Relaxed structures: Imma Zn2SnO4(001) [spinel (100)] on P42/ncm AuI(001)

1 cell of Zn2SnO4(001) on 2 of AuI(001), with [010] along [110]; the film is strained by +1.1% and −3.0% in the plane and +1.2% along its normal. The learned potential PET-MAD placed the film on the substrate, for up to three pairs of terminations. DFT then relaxed up to 6 Å on each side of the interface, with the rest of the substrate held and the rest of the film rigid, and the same atoms of each slab alone.

The interface (12 Au, 12 I, 48 O, 12 Sn and 24 Zn atoms), relaxed in r2SCAN+rVV10:
108
Lattice="4.2777 4.2777 0 -4.2777 4.2777 0 0 0 60.48" pbc="T T F"
I 0 2.143 7.332
I 0 6.42 7.332
Au 1.066 1.072 9.496
Au -1.066 3.21 9.498
Au 1.066 5.349 9.496
Au -1.066 7.488 9.498
I -2.139 4.278 11.658
I 2.139 4.278 11.658
I 0 2.139 14.365
I 0 6.417 14.365
Au -1.069 1.069 16.511
Au -3.208 3.208 16.511
Au 1.069 3.208 16.511
Au -1.069 5.347 16.511
I -2.139 4.278 18.657
I 2.139 4.278 18.657
I 0.035 2.151 21.319
I 0.035 6.427 21.481
Au 1.114 1.14 23.491
Au -0.974 3.228 23.492
Au 3.262 3.288 23.61
Au 1.174 5.376 23.61
I -1.965 4.426 25.608
I 2.3 4.411 25.79
O -0.717 3.706 28.61
O -2.655 5.644 28.612
O 1.395 5.86 28.621
O -0.501 7.756 28.621
Sn -2.756 3.605 28.762
Sn -0.625 5.736 28.791
Zn 0.456 2.539 29.787
O -2.823 3.538 30.777
Zn 1.545 5.732 30.827
O -0.544 5.816 30.797
Zn -0.629 7.906 30.827
O -0.67 1.413 30.969
O 1.584 3.667 30.968
Zn -1.687 4.672 31.887
Sn -0.613 1.469 33.024
Sn 1.527 3.609 33.022
O 3.6 3.674 33.005
O 1.592 5.683 33.005
O 1.458 1.537 33.059
O -0.545 3.54 33.059
Zn 0.457 6.818 34.233
O -0.542 1.538 35.064
O 1.457 3.539 35.064
Zn -0.611 3.608 35.211
Zn -2.751 5.746 35.209
O -2.681 3.676 35.356
O -0.681 5.678 35.356
Zn 2.594 4.679 36.187
Sn -2.752 3.608 37.401
O -0.672 3.668 37.388
O -2.693 5.686 37.388
Sn -0.614 5.747 37.402
O 1.467 5.807 37.418
O -0.553 7.825 37.415
Zn 0.457 2.54 38.617
O -2.821 3.539 39.448
O -0.542 5.815 39.448
Zn 1.527 5.746 39.593
Zn -0.611 7.886 39.595
O -0.681 1.4 39.74
O 1.597 3.676 39.74
Zn -1.684 4.679 40.571
Sn -0.614 1.469 41.786
O 1.467 1.529 41.802
O -0.553 3.548 41.799
Sn 1.526 3.608 41.785
O 3.605 3.668 41.772
O 1.585 5.686 41.771
Zn 0.457 6.818 43.001
O -0.542 1.537 43.832
O 1.457 3.539 43.832
Zn -0.611 3.608 43.979
Zn -2.751 5.746 43.977
O -2.681 3.676 44.124
O -0.681 5.678 44.124
Zn 2.594 4.679 44.955
Sn -2.752 3.608 46.169
O -0.672 3.668 46.156
O -2.693 5.686 46.155
Sn -0.614 5.747 46.17
O 1.467 5.807 46.186
O -0.553 7.825 46.183
Zn 0.457 2.54 47.385
O -2.821 3.539 48.216
O -0.542 5.815 48.216
Zn 1.527 5.746 48.361
Zn -0.611 7.886 48.363
O -0.688 1.395 48.479
O 1.602 3.683 48.48
Zn -1.682 4.677 49.325
Sn -0.6 1.481 50.518
O 1.458 1.536 50.53
O -0.544 3.539 50.529
Sn 1.514 3.593 50.519
O 3.577 3.696 50.581
O 1.615 5.657 50.581
Zn 0.459 6.819 51.929
O -0.459 1.622 52.64
O 1.373 3.458 52.642
Zn -0.743 3.741 52.714
Zn -2.621 5.614 52.715
O -2.673 3.683 52.885
O -0.69 5.671 52.877
Zn 2.594 4.681 53.135

The strained slab of Imma Zn2SnO4(001) [spinel (100)] alone (48 O, 12 Sn and 24 Zn atoms), relaxed in r2SCAN+rVV10:
84
Lattice="4.2777 4.2777 0 -4.2777 4.2777 0 0 0 38.4" pbc="T T F"
O -0.714 3.721 6.927
O -2.638 5.645 6.927
O 1.409 5.876 6.985
O -0.483 7.768 6.986
Sn -2.741 3.618 7.145
Sn -0.611 5.748 7.145
Zn 0.463 2.544 8.112
O -0.539 5.82 9.15
O -2.813 3.547 9.15
Zn 1.553 5.731 9.173
Zn -0.628 7.913 9.172
O -0.659 1.422 9.311
O 1.585 3.666 9.311
Zn -1.676 4.683 10.25
O 3.605 3.679 11.349
O 1.599 5.686 11.349
Sn -0.607 1.474 11.37
O 1.463 1.544 11.41
O -0.538 3.544 11.41
Sn 1.532 3.614 11.369
Zn 0.463 6.823 12.581
O -0.536 1.543 13.412
O 1.463 3.545 13.411
Zn -0.605 3.614 13.558
Zn -2.744 5.752 13.557
O -2.675 3.681 13.703
O -0.675 5.683 13.703
Zn 2.6 4.684 14.534
Sn -2.746 3.613 15.749
O -0.666 3.674 15.735
O -2.686 5.692 15.735
Sn -0.607 5.752 15.749
O 1.473 5.812 15.765
O -0.547 7.83 15.763
Zn 0.463 2.545 16.964
O -2.815 3.545 17.795
O -0.536 5.82 17.795
Zn 1.533 5.752 17.941
Zn -0.605 7.891 17.942
O -0.675 1.405 18.087
O 1.603 3.681 18.087
Zn -1.677 4.684 18.918
Sn -0.608 1.474 20.133
O 1.473 1.535 20.149
O -0.547 3.553 20.146
Sn 1.532 3.613 20.132
O 3.612 3.674 20.119
O 1.591 5.692 20.119
Zn 0.463 6.823 21.348
O -0.536 1.543 22.179
O 1.463 3.545 22.179
Zn -0.605 3.614 22.326
Zn -2.744 5.752 22.324
O -2.675 3.681 22.471
O -0.675 5.683 22.471
Zn 2.6 4.684 23.302
Sn -2.746 3.613 24.516
O -0.666 3.674 24.503
O -2.686 5.692 24.503
Sn -0.607 5.752 24.517
O 1.473 5.812 24.533
O -0.547 7.83 24.53
Zn 0.463 2.545 25.732
O -2.815 3.545 26.563
O -0.536 5.82 26.563
Zn 1.533 5.752 26.708
Zn -0.605 7.891 26.71
O -0.681 1.401 26.827
O 1.609 3.688 26.827
Zn -1.676 4.682 27.672
Sn -0.594 1.486 28.865
O 1.465 1.541 28.877
O -0.538 3.544 28.877
Sn 1.52 3.599 28.866
O 3.584 3.701 28.928
O 1.621 5.663 28.929
Zn 0.465 6.824 30.276
O -0.452 1.627 30.987
O 1.379 3.463 30.989
Zn -0.736 3.746 31.061
Zn -2.615 5.62 31.062
O -2.667 3.689 31.232
O -0.684 5.677 31.224
Zn 2.6 4.686 31.482

The interface (12 Au, 12 I, 48 O, 12 Sn and 24 Zn atoms), relaxed in r2SCAN+rVV10:
108
Lattice="4.2777 4.2777 0 -4.2777 4.2777 0 0 0 60.48" pbc="T T F"
I 0 2.143 7.609
I 0 6.42 7.609
Au 1.066 1.072 9.773
Au -1.066 3.21 9.774
Au 1.066 5.349 9.773
Au -1.066 7.488 9.774
I -2.139 4.278 11.934
I 2.139 4.278 11.934
I 0 2.139 14.641
I 0 6.417 14.641
Au -1.069 1.069 16.787
Au -3.208 3.208 16.787
Au 1.069 3.208 16.787
Au -1.069 5.347 16.787
I -2.139 4.278 18.933
I 2.139 4.278 18.933
I -0.007 2.037 21.627
I -0.028 6.344 21.596
Au 0.947 5.163 23.727
Au -1.202 7.302 23.742
Au -1.178 3.03 23.759
Au -3.301 5.146 23.778
I -2.494 3.799 25.899
I 1.812 3.908 25.873
Zn -1.65 5.068 28.31
O -1.765 2.146 28.601
O -3.65 4.695 28.578
Zn 0.16 2.393 28.767
O 0.076 4.418 28.846
Zn 2.775 4.556 28.778
O 2.331 2.642 28.895
Zn -2.944 3.218 29.682
O 0.302 2.459 30.939
Sn 0.232 4.53 30.889
O 2.317 4.482 30.912
O -1.843 4.615 30.93
Sn 2.358 2.41 30.97
O 0.157 6.597 30.955
Zn -0.824 1.316 32.153
O 0.176 4.59 32.946
O -1.823 6.594 32.994
Zn -1.894 4.514 33.099
Zn 0.242 6.645 33.13
O -1.97 2.454 33.261
O -3.966 4.449 33.261
Zn 1.31 3.464 34.085
Sn 0.24 0.254 35.301
O 0.179 2.333 35.314
Sn -1.9 2.393 35.3
O -1.959 4.471 35.286
O 2.437 4.592 35.316
O 0.298 6.731 35.286
Zn -0.831 5.603 36.516
O 0.168 0.322 37.347
O -1.831 2.324 37.346
Zn 0.237 2.393 37.493
Zn 2.377 4.531 37.492
O 2.307 2.461 37.638
O 0.307 4.463 37.638
Zn -2.968 3.464 38.469
Sn 2.378 2.393 39.684
O 0.298 2.453 39.67
Sn 0.24 4.532 39.685
O 2.319 4.471 39.67
O -1.841 4.592 39.7
O 0.179 6.61 39.698
Zn -0.831 1.325 40.899
O 0.168 4.6 41.73
O -1.831 6.602 41.73
Zn -1.901 4.531 41.876
Zn 0.238 6.671 41.877
O -1.971 2.461 42.022
O -3.971 4.463 42.022
Zn 1.31 3.464 42.853
Sn 0.24 0.254 44.068
O 0.179 2.333 44.082
Sn -1.9 2.393 44.067
O -1.959 4.471 44.054
O 2.437 4.592 44.084
O 0.298 6.731 44.054
Zn -0.831 5.603 45.283
O 0.168 0.322 46.114
O -1.831 2.324 46.114
Zn 0.237 2.393 46.261
Zn 2.377 4.531 46.259
O 2.307 2.461 46.406
O 0.307 4.463 46.406
Zn -2.968 3.464 47.237
O 0.306 2.461 48.402
O 2.31 4.464 48.4
Sn 2.377 2.392 48.453
Sn 0.238 4.531 48.453
O -1.835 4.598 48.468
O 0.172 6.605 48.466
Zn -0.832 1.324 49.576
O 0.188 4.584 50.512
O -1.847 6.619 50.513
Zn 0.218 6.651 50.649
O -1.972 2.466 50.655
O -3.967 4.463 50.655
Zn -1.877 4.555 50.651
Zn 1.309 3.462 51.725
Sn 0.235 0.257 52.664
Sn -1.896 2.389 52.665
O -2.022 4.41 52.819
O 0.362 6.793 52.821
O 0.132 2.285 52.9
O 2.486 4.64 52.897

The strained slab of Imma Zn2SnO4(001) [spinel (100)] alone (48 O, 12 Sn and 24 Zn atoms), relaxed in r2SCAN+rVV10:
84
Lattice="4.2777 4.2777 0 -4.2777 4.2777 0 0 0 38.4" pbc="T T F"
O 1.894 6.34 6.938
O 0.428 0.568 6.966
Zn 0.527 2.421 7.103
Zn 0.036 6.21 7.105
O 2.544 2.69 7.395
O -0.173 4.193 7.416
Zn 2.84 4.736 7.441
Zn -2.301 3.865 7.631
O 0.141 6.451 9.423
O 0.333 2.369 9.45
Sn 0.188 4.41 9.504
O 2.284 4.444 9.456
O -1.885 4.569 9.49
Sn -1.882 6.644 9.505
Zn -0.827 1.267 10.698
O 0.14 4.513 11.536
O -1.823 6.553 11.537
Zn 0.251 6.592 11.635
Zn -1.933 4.475 11.663
O -1.983 2.393 11.807
O -3.985 4.389 11.809
Zn 1.292 3.389 12.639
O -1.977 4.397 13.839
O 0.281 6.657 13.84
Sn -1.917 2.318 13.853
O 0.162 2.258 13.867
Sn -4.056 4.457 13.854
O 2.419 4.518 13.87
Zn -0.849 5.528 15.069
O 0.151 0.248 15.9
O -1.848 2.25 15.899
Zn 0.22 2.319 16.046
Zn 2.359 4.457 16.045
O 2.289 2.386 16.191
O 0.289 4.388 16.191
Zn -2.986 3.389 17.022
O 0.281 2.379 18.223
O 2.301 4.397 18.223
Sn 0.222 4.457 18.238
Sn -1.917 6.596 18.237
O -1.859 4.518 18.253
O 0.162 6.536 18.251
Zn -0.849 1.25 19.452
O 0.151 4.526 20.284
O -1.848 6.528 20.283
Zn -1.919 4.457 20.428
Zn 0.22 6.597 20.43
O -1.989 2.386 20.575
O -3.988 4.388 20.575
Zn 1.292 3.389 21.406
Sn -1.917 2.318 22.62
O 0.162 2.258 22.634
O -1.977 4.397 22.607
Sn -4.056 4.457 22.621
O 2.419 4.518 22.637
O 0.281 6.657 22.607
Zn -0.849 5.528 23.836
O 0.151 0.248 24.667
O -1.848 2.25 24.667
Zn 0.22 2.319 24.814
Zn 2.359 4.457 24.812
O 2.289 2.386 24.959
O 0.289 4.388 24.959
Zn -2.986 3.389 25.79
O 0.288 2.386 26.955
O 2.292 4.389 26.953
O -1.853 4.523 27.021
Sn 0.221 4.457 27.006
O 0.155 6.53 27.019
Sn -1.918 6.596 27.006
Zn -0.85 1.25 28.129
O 0.17 4.51 29.065
O -1.864 6.545 29.066
O -1.99 2.391 29.208
O -3.985 4.388 29.208
Zn -1.895 4.481 29.204
Zn 0.2 6.576 29.202
Zn 1.291 3.387 30.278
Sn -1.913 2.315 31.218
Sn -4.061 4.46 31.217
O -2.04 4.336 31.372
O 0.345 6.718 31.374
O 0.114 2.21 31.453
O 2.469 4.565 31.45
